Relaxed surfaces of KLiCu2Si4O12 (C2/m)

Miller indices refer to the conventional cell with roughly a = 5.3 Å, b = 8.8 Å, c = 10.1 Å, beta = 97.0°. A slab's termination, or an adsorbate's site, needn't be the most stable one. Unless it was free, the lattice is the bulk crystal's, which may come from another functional.

A (15-1) slab (14 Cu, 7 K, 7 Li, 84 O and 28 Si atoms), relaxed in r2SCAN+U with the first 53 atoms held:
140
Lattice="10.9206 0 0 -5.1779 13.0795 0 0 0 26.967" pbc="T T F"
Si 0.035 6.015 11.388
O 6.158 0.881 11.602
Cu 3.389 5.108 11.568
O 0.468 9.325 11.555
O 1.571 0.68 11.673
O -1.105 7.15 11.726
Si -1.001 8.788 11.829
Si 6.743 4.291 12.002
O 6.847 5.93 12.104
O -0.416 12.199 12.229
O 4.172 12.399 12.158
O 5.275 3.755 12.275
Cu 2.354 7.971 12.262
Si 5.708 7.064 12.443
O -0.069 4.81 12.503
O 4.239 6.476 12.571
K -4.142 10.758 12.742
Li 1.318 10.758 12.742
O 3.575 1.961 12.914
Si 2.106 1.373 13.042
O 7.883 3.627 12.982
Cu 5.46 0.466 13.223
O 2.539 4.683 13.209
O -1.536 9.117 13.327
O 3.052 9.318 13.256
O 0.966 2.507 13.38
Si 1.07 4.146 13.483
Si 3.637 12.728 13.656
O 8.919 1.287 13.758
O 6.243 7.757 13.812
Cu 4.425 3.329 13.916
O 1.655 7.557 13.883
O 2.168 12.192 13.929
Si 7.779 2.422 14.097
O 2.002 0.168 14.157
O 6.31 1.833 14.225
K -2.071 6.116 14.396
Li 3.389 6.116 14.396
O 0.468 10.399 14.568
O 4.776 12.064 14.636
Si -1.001 9.81 14.696
O 4.61 0.04 14.864
O 5.123 4.675 14.91
Cu 2.354 8.903 14.877
O 0.535 4.475 14.981
O -2.14 10.944 15.035
Si -2.036 12.583 15.137
Si 5.708 8.086 15.31
O 5.812 9.725 15.412
O 3.727 2.914 15.537
O 8.314 3.114 15.466
O 4.239 7.549 15.584
Cu 1.318 11.766 15.57
K 5.487 10.362 7.487
O 6.791 4.385 7.892
O 3.033 2.491 7.983
Li 0.386 11.408 8.047
O 0.446 3.363 8.067
O 1.773 9.982 8.222
O -3.274 9.486 8.388
Cu 4.469 1.238 8.534
O 2.195 5.38 8.482
O 1.045 8.849 8.472
Si 1.598 2.37 8.716
O 4.789 8.316 8.786
Cu 3.7 4.215 8.88
K 7.058 6.864 8.857
O -1.092 10.96 9.004
O 0.702 13.001 9.012
O 1.139 0.865 9.096
Si 6.617 3.49 9.144
Si 0.953 4.577 9.107
Li 3.166 7.012 9.181
O 7.318 2.011 9.324
O 5.031 3.07 9.459
Si -2.491 10.269 9.481
O -0.248 5.317 9.903
O 3.238 13.018 9.938
O 4.239 5.497 10.026
Cu 1.425 9.748 10.018
O 3.564 0.485 10.105
Si 6.899 0.629 10.073
O 1.645 3.365 10.1
O -3.404 11.559 10.132
Si 2.021 0.066 10.248
Si 4.592 8.878 10.245
O 4.616 10.579 10.291
O 7.289 4.126 10.506
Cu -0.529 11.921 10.507
O 3.082 8.453 10.646
O -2.139 9.401 10.844
Si 3.554 11.688 10.835
K 9.729 2.397 10.993
O 2.066 11.133 11.041
Li 4.61 2.167 11.255
O 1.544 6.536 11.305
O 5.708 8.299 11.331
O -1.019 8.542 15.747
Si 4.645 10.825 15.737
Li 5.254 1.657 15.784
O 3.13 10.331 15.794
K -0.124 1.371 15.974
O 2.575 5.639 16.264
O 6.8 7.405 16.291
Si 1.062 5.165 16.36
Cu 4.485 4.265 16.539
O 1.589 8.389 16.485
O -2.527 13.045 16.597
O -0.016 6.283 16.782
Si 7.677 3.521 16.917
Si 0.058 7.966 16.869
O 8.086 0.273 17.035
O 6.242 2.815 17.049
O 7.739 5.111 17.054
O 0.374 11.37 17.059
Cu 3.396 7.076 17.163
O 4.881 11.492 17.232
O 1.119 3.818 17.418
O 5.185 5.639 17.521
Si 6.675 6.308 17.532
Si 2.305 2.907 17.946
Li 1.37 9.803 17.938
O 8.646 2.768 18.033
Si 3.639 12.158 18.027
O 3.777 3.401 18.187
Si -2.37 13.043 18.231
O -0.18 8.579 18.303
Si 8.156 1.281 18.42
O 1.933 1.459 18.427
Cu 0.83 12.439 18.452
O 4.369 0.351 18.633
Cu 5.248 2.113 18.565
O 3.796 8.161 18.613
O 2.411 11.319 18.638
O 7.026 6.993 18.898
O 2.932 7.256 18.945
O -2.949 11.836 19
O 9.3 0.288 19.069
K -2.597 9.246 19.121
O 6.752 1.124 19.219

A (131) slab (10 Cu, 5 K, 5 Li, 60 O and 20 Si atoms), relaxed in r2SCAN+U with the first 44 atoms held:
100
Lattice="9.1418 0 0 3.4748 10.5349 0 0 0 29.2954" pbc="T T F"
Cu 10.095 5.665 12.131
K 6.797 0.378 12.194
Li 3.964 5.645 12.194
Cu 6.975 5.626 12.258
O 2.202 1.917 12.687
Si 9.848 2.591 12.809
Si 3.698 2.561 12.907
O 3.525 8.876 12.938
O 8.044 8.982 12.974
O 9.902 4.124 13.219
O 3.676 4.053 13.447
O 6.827 4.223 13.396
O 5.79 6.312 13.446
O 8.94 6.481 13.395
O 2.715 6.411 13.623
O 4.572 1.552 13.868
O 9.092 1.659 13.904
Si 8.919 7.974 13.935
Si 2.768 7.944 14.033
O 10.414 8.618 14.156
Cu 5.642 4.909 14.584
Li 8.653 4.889 14.648
K 5.819 10.157 14.648
Cu 2.522 4.87 14.711
O 6.891 1.161 15.14
Si 5.396 1.835 15.262
Si 8.387 1.805 15.36
O 8.214 8.12 15.392
O 3.592 8.226 15.427
O 5.449 3.368 15.672
O 2.374 3.467 15.85
O 4.487 5.725 15.848
O 8.366 3.297 15.9
O 10.479 5.556 15.899
O 7.404 5.655 16.076
O 9.261 0.796 16.322
O 4.639 0.903 16.357
Si 4.466 7.218 16.388
Si 7.457 7.188 16.486
O 5.962 7.862 16.609
Cu 10.331 4.153 17.038
Li 4.2 4.133 17.101
K 10.508 9.401 17.101
Cu 7.211 4.114 17.164
O 2.278 4.306 7.745
Si 3.485 4.569 8.849
O 3.959 6.132 8.767
O 6.773 6.315 8.8
Si 10.288 4.727 8.882
O 10.06 6.328 8.921
O 4.536 3.356 8.987
O 9.071 3.677 9.022
Li 8.401 7.347 9.538
K 2.259 0.883 9.835
Cu 5.511 6.704 9.901
Cu 2.456 6.92 9.914
O 2.307 4.475 10.111
O 6.806 2.82 10.271
O 7.998 9.334 10.281
Si 5.289 3.383 10.465
Si 8.28 3.468 10.452
O 3.459 10.016 10.496
O 4.043 7.398 10.906
O 5.174 4.867 10.985
O 8.302 4.929 11.128
O 6.896 7.157 11.166
O 10.423 7.217 11.268
O 9.131 2.403 11.354
Si 4.144 8.989 11.445
O 4.459 2.374 11.454
Si 7.231 8.768 11.521
O 5.726 9.387 11.758
O 2.438 0.392 17.538
Si 0.933 1.011 17.774
O 3.705 7.405 17.841
Si 4.02 0.79 17.85
O 8.175 7.376 17.941
O 6.883 2.562 18.027
O 1.268 2.622 18.129
O 9.004 4.85 18.167
O 2.99 4.912 18.31
O 4.121 2.381 18.39
Si 9.026 6.31 18.843
Si 2.875 6.396 18.83
O 8.18 10.297 18.8
O 0.166 0.445 19.014
O 10.5 6.959 19.025
O 5.857 5.304 19.184
Cu 5.708 2.859 19.382
Cu 2.652 3.075 19.395
K 5.905 8.896 19.461
Li 8.904 2.432 19.757
O 8.235 6.102 20.273
O 3.628 6.423 20.309
O 7.246 3.451 20.375
Si 7.018 5.051 20.414
Si 4.679 5.21 20.447
O 1.391 3.464 20.496
O 4.205 3.647 20.529
O 5.886 5.473 21.55

A (151) slab (14 Cu, 7 K, 7 Li, 84 O and 28 Si atoms), relaxed in r2SCAN+U with the first 52 atoms held:
140
Lattice="11.9624 0 0 -4.7444 12.0742 0 0 0 26.8029" pbc="T T F"
O -0.041 4.516 11.39
Cu -1.65 8.387 11.411
O 3.686 10.522 11.406
O -4.1 11.012 11.598
O 7.247 0.864 11.682
Si 2.384 9.57 11.729
O 4.715 1.165 11.799
K 2.887 5.787 11.886
Li 8.868 5.787 11.886
Si 3.391 2.005 12.043
O 1.059 10.41 11.973
O -1.473 10.71 12.091
O 9.874 0.562 12.174
O 2.088 1.053 12.366
Cu 7.425 3.187 12.361
O 5.816 7.058 12.382
Si -2.797 11.494 12.48
O -0.485 7.841 12.687
O -2.816 7.925 12.721
Si -0.504 4.272 12.928
Cu 5.981 0.505 13.047
O -0.645 2.639 13.042
O 2.846 8.707 13.026
O 3.532 3.129 13.234
O -1.828 5.056 13.317
Si 10.015 1.687 13.365
O 7.603 5.356 13.435
Li -0.207 9.979 13.522
K 5.774 9.979 13.522
O 8.691 2.527 13.609
O 6.159 2.827 13.726
Si 6.278 6.196 13.679
O 0.799 4.754 13.81
O 4.976 5.244 14.002
Cu -1.65 7.378 13.997
O -3.259 11.25 14.018
Si 4.834 3.611 14.115
O 2.403 12.032 14.323
O 4.815 0.042 14.356
Si 2.384 8.463 14.564
O 10.477 0.824 14.662
Cu 8.868 4.696 14.683
O 2.242 6.83 14.678
O 6.419 7.32 14.869
Si 0.94 5.878 15
O 1.059 9.247 14.953
O -1.473 9.547 15.07
K 1.444 2.096 15.158
Li 7.425 2.096 15.158
O -0.384 6.718 15.245
Si -2.797 10.387 15.315
O 9.046 7.018 15.362
O -2.42 7.721 7.681
O 8.25 7.842 7.73
O 9.574 2.136 7.864
O 8.729 4.766 7.86
O 6.09 5.279 8.048
O 1.437 8.395 8.077
O 1.814 2.712 8.342
O 6.873 1.446 8.524
Si 9.702 3.661 8.486
K 3.857 9.374 8.51
O 4.467 2.211 8.662
Cu 5.181 0.539 8.817
Si 8.383 1.608 8.91
O -0.804 4.141 8.934
Li -1.628 9.783 8.903
Cu 7.316 4.348 8.975
O 3.585 4.66 9.049
O 7.367 10.696 8.973
Si 3.14 3.036 9.104
Cu 8.872 6.958 9.234
K 0.144 1.122 9.296
Si 5.056 5.225 9.297
O -1.068 11.744 9.366
Si 0.949 7.993 9.521
O 1.169 11.124 9.452
O 0.729 6.344 9.695
O 9.021 0.401 9.764
O 8.594 3.139 9.772
O 4.967 6.719 9.988
O -0.429 8.714 10.008
Si -0.477 5.336 10.062
O 5.967 4.164 10.229
O -2.922 9.04 10.186
O -1.887 6.055 10.338
Si 7.691 9.945 10.315
Li 5.71 2.248 10.368
O 7.561 6.462 10.458
O 2.186 8.427 10.581
O 6.42 8.92 10.703
Cu -0.129 10.982 10.722
O 3.007 2.886 10.751
Si 6.257 7.318 10.848
Si 8.582 0.065 11.312
O 3.651 8.987 15.46
O 4.291 3.398 15.639
Cu 1.222 11.403 15.558
Si 7.707 7.815 15.737
O 7.872 9.442 15.657
Si 9.999 0.509 16.184
O 1.286 4.993 16.303
Cu -0.334 8.886 16.305
O 5.146 10.975 16.325
Li -1.394 5.591 16.549
O -2.503 11.539 16.457
O 8.638 1.271 16.581
O 6.243 2.143 16.781
O 10.143 3.664 16.787
Si 3.95 9.914 16.789
Si 4.753 2.699 17.015
O 2.542 10.811 16.976
O 11.243 1.151 17.058
O 0.156 11.4 17.153
Cu 7.011 0.558 17.268
O 7.27 7.54 17.294
O 3.615 1.609 17.378
O 7.643 4.842 17.371
O -1.618 8.878 17.593
Si -1.327 12.04 17.556
Si -0.869 2.641 17.734
O 0.571 8.116 17.679
Si 1.031 4.856 17.938
O 0.597 3.229 17.966
Cu 8.834 3.528 18.101
O 4.264 9.183 18.125
Li 1.093 9.977 18.133
O 5.011 3.902 18.151
Si 7.835 6.366 18.234
Cu -0.989 7.333 18.235
O -0.382 5.615 18.251
Si 6.494 4.32 18.604
K -3.968 10.28 18.592
O 2.253 5.213 18.835
O 9.279 6.63 18.788
O 10.068 2.571 18.989
O -1.761 11.595 18.993
K 4.012 6.898 19.125
O 6.603 5.853 19.242
O 7.445 3.231 19.285

A (151) slab (14 Cu, 7 K, 7 Li, 84 O and 28 Si atoms), relaxed in r2SCAN+U with the first 52 atoms held:
140
Lattice="11.9624 0 0 -4.7444 12.0742 0 0 0 26.8029" pbc="T T F"
O -0.041 4.516 11.39
Cu -1.65 8.387 11.411
O 3.686 10.522 11.406
O -4.1 11.012 11.598
O 7.247 0.864 11.682
Si 2.384 9.57 11.729
O 4.715 1.165 11.799
K 2.887 5.787 11.886
Li 8.868 5.787 11.886
Si 3.391 2.005 12.043
O 1.059 10.41 11.973
O -1.473 10.71 12.091
O 9.874 0.562 12.174
O 2.088 1.053 12.366
Cu 7.425 3.187 12.361
O 5.816 7.058 12.382
Si -2.797 11.494 12.48
O -0.485 7.841 12.687
O -2.816 7.925 12.721
Si -0.504 4.272 12.928
Cu 5.981 0.505 13.047
O -0.645 2.639 13.042
O 2.846 8.707 13.026
O 3.532 3.129 13.234
O -1.828 5.056 13.317
Si 10.015 1.687 13.365
O 7.603 5.356 13.435
Li -0.207 9.979 13.522
K 5.774 9.979 13.522
O 8.691 2.527 13.609
O 6.159 2.827 13.726
Si 6.278 6.196 13.679
O 0.799 4.754 13.81
O 4.976 5.244 14.002
Cu -1.65 7.378 13.997
O -3.259 11.25 14.018
Si 4.834 3.611 14.115
O 2.403 12.032 14.323
O 4.815 0.042 14.356
Si 2.384 8.463 14.564
O 10.477 0.824 14.662
Cu 8.868 4.696 14.683
O 2.242 6.83 14.678
O 6.419 7.32 14.869
Si 0.94 5.878 15
O 1.059 9.247 14.953
O -1.473 9.547 15.07
K 1.444 2.096 15.158
Li 7.425 2.096 15.158
O -0.384 6.718 15.245
Si -2.797 10.387 15.315
O 9.046 7.018 15.362
O -2.417 7.708 7.677
O 8.253 7.833 7.723
O 9.577 2.132 7.864
O 8.73 4.762 7.859
O 6.092 5.278 8.049
O 1.442 8.392 8.079
O 1.817 2.712 8.341
O 6.876 1.439 8.515
Si 9.702 3.658 8.486
K 3.86 9.388 8.515
O 4.474 2.213 8.67
Cu 5.184 0.537 8.816
Si 8.385 1.604 8.907
O -0.804 4.14 8.935
Li -1.628 9.787 8.905
Cu 7.317 4.346 8.976
O 7.365 10.7 8.975
Si 3.144 3.036 9.104
O 3.587 4.66 9.051
Cu 8.872 6.957 9.233
K 0.145 1.129 9.322
Si 5.058 5.226 9.299
O -1.067 11.744 9.365
Si 0.95 7.99 9.523
O 1.169 11.121 9.452
O 0.729 6.342 9.695
O 9.023 0.399 9.764
O 8.594 3.135 9.771
O 4.968 6.72 9.989
O -0.429 8.711 10.006
Si -0.477 5.335 10.062
O 5.969 4.165 10.232
O -2.922 9.04 10.184
O -1.886 6.055 10.338
Si 7.69 9.946 10.315
Li 5.705 2.248 10.369
O 7.562 6.463 10.458
O 2.187 8.426 10.581
O 6.42 8.92 10.702
Cu -0.128 10.983 10.723
O 3.004 2.886 10.751
Si 6.258 7.318 10.848
Si 8.581 0.065 11.313
O 3.65 8.992 15.46
O 4.288 3.396 15.638
Cu 1.224 11.42 15.569
Si 7.707 7.815 15.738
O 7.871 9.441 15.655
Si 10.007 0.516 16.186
O 1.288 4.995 16.304
Cu -0.332 8.894 16.306
O 5.148 10.983 16.332
O -2.518 11.54 16.456
O 8.658 1.293 16.577
Li -1.391 5.598 16.557
O 6.247 2.143 16.769
O 10.162 3.672 16.787
Si 3.948 9.92 16.79
Si 4.757 2.692 17.009
O 2.543 10.82 16.98
O 11.259 1.154 17.056
O 0.129 11.363 17.133
Cu 7.04 0.574 17.285
O 7.27 7.536 17.294
O 3.625 1.596 17.374
O 7.647 4.836 17.362
O -1.622 8.876 17.59
Si -1.332 12.027 17.55
Si -0.856 2.643 17.734
O 0.572 8.122 17.68
Si 1.038 4.859 17.938
O 0.609 3.232 17.973
Cu 8.844 3.524 18.092
O 4.268 9.186 18.124
Li 1.101 9.984 18.125
O 5.014 3.893 18.151
Si 7.839 6.358 18.227
Cu -0.985 7.337 18.235
O -0.369 5.622 18.26
Si 6.5 4.31 18.595
K -4.027 10.331 18.565
O 2.265 5.218 18.831
O 9.286 6.617 18.774
O 10.078 2.571 18.986
O -1.781 11.594 18.988
K 4.03 6.903 19.119
O 6.61 5.841 19.237
O 7.454 3.22 19.272

A (13-1) slab (10 Cu, 5 K, 5 Li, 60 O and 20 Si atoms), relaxed in r2SCAN+U with the first 36 atoms held:
100
Lattice="9.1418 0 0 3.7113 10.2707 0 0 0 27.4446" pbc="T T F"
O 10.651 8.938 11.509
Si 9.155 8.266 11.623
Si 3.005 8.287 11.723
O 9.177 6.697 11.861
O 6.026 6.573 11.987
O 9.261 2.085 12.115
O 4.639 2.196 12.095
O 2.952 6.744 12.095
O 10.138 4.542 12.833
O 8.451 9.09 12.833
O 3.828 9.201 12.813
O 7.063 4.714 12.941
O 3.913 4.589 13.067
Si 10.085 3 13.205
Si 3.934 3.02 13.305
O 2.439 2.349 13.42
K 7.034 0.762 13.722
Cu 5.878 5.884 13.657
Li 8.889 5.897 13.722
Cu 2.759 5.91 13.787
O 6.198 9.446 14.025
Si 4.703 8.774 14.139
Si 7.694 8.794 14.24
O 4.724 7.205 14.378
O 10.715 7.081 14.503
O 4.809 2.593 14.632
O 9.328 2.704 14.612
O 7.641 7.252 14.611
O 5.685 5.05 15.35
O 3.998 9.598 15.349
O 8.517 9.709 15.329
O 2.611 5.221 15.458
O 8.602 5.097 15.583
Si 5.632 3.508 15.721
Si 8.623 3.528 15.822
O 7.128 2.856 15.936
O 3.457 8.264 7.733
O 8.317 7.54 7.817
K 10.281 9.192 7.769
O 6.932 4.272 7.934
O 2.464 2.093 7.969
O 4.136 4.19 7.986
Li 8.555 5.53 8.043
O 10.256 4.436 8.08
Cu 2.691 5.439 8.647
Cu 5.695 5.193 8.701
Si 3.672 2.856 8.804
Si 1.341 3.005 8.789
O 5.939 8.42 8.943
Si 4.35 7.964 8.974
Si 7.425 7.734 9.089
O 4.276 6.308 9.309
O 9.287 2.121 9.434
O 4.76 1.861 9.466
O 7.072 6.171 9.584
O 10.703 6.389 9.687
O 2.514 3.341 9.983
O 8.206 8.578 10.304
O 3.841 8.637 10.384
O 5.385 4.148 10.539
O 8.517 4.234 10.661
Si 5.494 2.599 10.765
Si 8.474 2.639 10.772
O 6.997 1.974 10.877
K 2.362 0.086 11.16
Cu 10.391 5.413 11.169
Cu 7.211 5.415 11.29
Li 4.412 5.583 11.353
Li 4.225 6.211 16.091
Cu 10.568 6.379 16.154
K 2.563 1.438 16.284
Cu 7.387 6.381 16.276
O 10.782 9.82 16.567
Si 9.305 9.155 16.672
Si 12.285 9.195 16.68
O 9.262 7.56 16.784
O 3.252 7.646 16.905
O 4.796 3.157 17.061
O 9.573 3.216 17.14
O 6.123 8.453 17.461
O 7.076 5.406 17.757
O 10.707 5.623 17.861
O 8.491 9.673 18.011
O 3.877 9.933 17.979
O 4.361 5.487 18.136
Si 10.353 4.06 18.356
O 2.698 3.374 18.502
Si 4.287 3.83 18.471
Si 4.965 8.938 18.641
Cu 2.942 6.601 18.743
Si 7.296 8.789 18.656
Cu 5.946 6.355 18.797
Li 9.224 6.264 19.402
O 7.522 7.359 19.365
O 10.846 7.522 19.511
O 4.5 7.604 19.459
O 6.173 9.701 19.475
O 9.462 4.254 19.628
K 7.498 2.602 19.676
O 5.18 3.53 19.712

A (11-1) slab (6 Cu, 3 K, 3 Li, 36 O and 12 Si atoms), relaxed in r2SCAN+U with the first 22 atoms held:
60
Lattice="5.1397 0 0 2.2004 10.6966 0 0 0 28.3468" pbc="T T F"
Si 1.466 3.963 11.972
Si 6.295 9.819 12.078
O 0.24 0.021 12.568
O 6.351 8.308 12.561
Cu 2.695 7.135 12.704
O 5.01 10.63 12.654
O 4.188 6.115 12.84
O 1.616 3.826 13.604
Si 3.695 10.354 13.567
O 3.619 8.87 14.126
K 4.17 2.314 14.173
O 1.782 6.455 14.221
Li 5.27 7.662 14.173
O 1.584 0.802 14.743
Si 1.706 4.971 14.779
O 6.353 9.21 15.507
Cu 2.706 8.19 15.643
O 5.531 4.695 15.692
O 2.961 4.607 15.779
O 4.189 7.017 15.786
Si 4.246 5.506 16.269
Si 1.735 0.665 16.375
O 3.536 6.553 8.174
Cu 4.825 5.305 8.509
O 2.291 8.824 8.483
O 4.743 9.004 8.505
O 1.037 4.287 8.627
K 1.534 1.408 8.971
Si 3.575 7.948 8.966
Si 6.088 8.731 9.343
O 4.141 2.097 9.368
Li 2.189 5.57 9.545
O 5.992 7.155 9.781
O 3.947 4.775 9.974
Si 4.067 3.203 10.472
O 6.19 9.867 10.475
O 3.616 7.708 10.655
Cu 5.041 6.592 11.262
O 2.686 3.109 11.363
O 1.43 5.514 11.528
O 5.247 3.161 11.617
O 3.094 1.467 16.73
O 3.971 9.811 16.819
O 0.515 1.519 16.984
Cu 5.5 8.732 17.084
O 1.785 7.616 17.692
Si 4.274 1.425 17.874
O 4.351 5.458 17.872
O 6.594 10.549 18.372
O 4.549 8.17 18.566
Li 3.212 9.755 18.802
O 4.2 2.531 18.979
Si 4.453 6.594 19.004
K 1.667 3.22 19.376
Si 1.826 7.377 19.38
O 2.163 0.341 19.72
O 5.797 6.321 19.842
Cu 5.715 10.019 19.838
O 3.11 6.501 19.864
O 1.865 8.771 20.173
